Relaxed surfaces of ThTe3Tl2 (Pnma)

Miller indices refer to the conventional cell with roughly a = 23.4 Å, b = 4.5 Å, c = 8.5 Å. A slab's termination, or an adsorbate's site, needn't be the most stable one. Unless it was free, the lattice is the bulk crystal's, which may come from another functional.

A (100) slab (12 Te, 4 Th and 8 Tl atoms), relaxed in r2SCAN+rVV10:
24
Lattice="4.54 0 0 0 8.4774 0 0 0 38.8767" pbc="T T F"
Tl 1.135 6.656 8.032
Te 1.135 0.769 9.949
Te 3.405 5.332 9.866
Tl 1.135 3.717 11.641
Th 3.405 7.866 11.562
Te 1.135 6.666 13.468
Te 3.405 1.827 13.668
Tl 3.405 4.732 15.485
Th 1.135 0.629 15.56
Te 3.405 7.707 17.172
Te 1.135 3.142 17.264
Tl 3.405 1.823 19.328
Tl 1.135 6.062 19.549
Te 3.405 7.38 21.613
Te 1.135 3.469 21.705
Th 3.405 4.868 23.316
Tl 1.135 0.493 23.391
Te 1.135 6.066 25.209
Te 3.405 2.428 25.408
Tl 3.405 7.956 27.235
Th 1.135 3.627 27.315
Te 3.405 5.007 28.928
Te 1.135 1.093 29.011
Tl 3.405 2.417 30.845

A (100) slab with H2O added as an adsorbate (2 H, 1 O, 24 Te, 8 Th and 16 Tl atoms), relaxed in r2SCAN+rVV10 with the first 42 atoms held:
51
Lattice="-9.0799 0 0 -4.54 -8.4774 0 0 0 38.8767" pbc="T T F"
Tl -7.945 -1.822 6.782
Tl -3.405 -1.822 6.782
Te -10.215 -3.146 8.616
Te -5.675 -3.146 8.616
Te -12.485 -7.709 8.699
Te -7.945 -7.709 8.699
Th -5.675 -0.612 10.312
Th -1.135 -0.612 10.312
Tl -7.945 -4.76 10.391
Tl -3.405 -4.76 10.391
Te -7.945 -1.811 12.218
Te -3.405 -1.811 12.218
Te -10.215 -6.65 12.418
Te -5.675 -6.65 12.418
Tl -10.215 -3.746 14.235
Tl -5.675 -3.746 14.235
Th -12.485 -7.849 14.31
Th -7.945 -7.849 14.31
Te -5.675 -0.77 15.922
Te -1.135 -0.77 15.922
Te -7.945 -5.336 16.014
Te -3.405 -5.336 16.014
Tl -10.215 -6.654 18.078
Tl -5.675 -6.654 18.078
Tl -7.945 -2.416 18.299
Tl -3.405 -2.416 18.299
Te -5.675 -1.097 20.363
Te -1.135 -1.097 20.363
Te -7.945 -5.009 20.455
Te -3.405 -5.009 20.455
Tl -12.485 -7.985 22.141
Tl -7.945 -7.985 22.141
Th -10.215 -3.61 22.066
Th -5.675 -3.61 22.066
Te -7.945 -2.412 23.959
Te -3.405 -2.412 23.959
Te -10.215 -6.05 24.158
Te -5.675 -6.05 24.158
Tl -5.675 -0.522 25.985
Tl -1.135 -0.522 25.985
Th -7.945 -4.85 26.065
Th -3.405 -4.85 26.065
Te -10.215 -3.475 27.7
Te -5.676 -3.494 27.666
Te -12.463 -7.394 27.754
Te -7.962 -7.394 27.756
Tl -10.213 -6.076 29.613
Tl -5.674 -6.274 29.716
H -1.849 -0.993 29.754
H -9.413 -0.949 29.757
O -1.103 -0.62 30.239
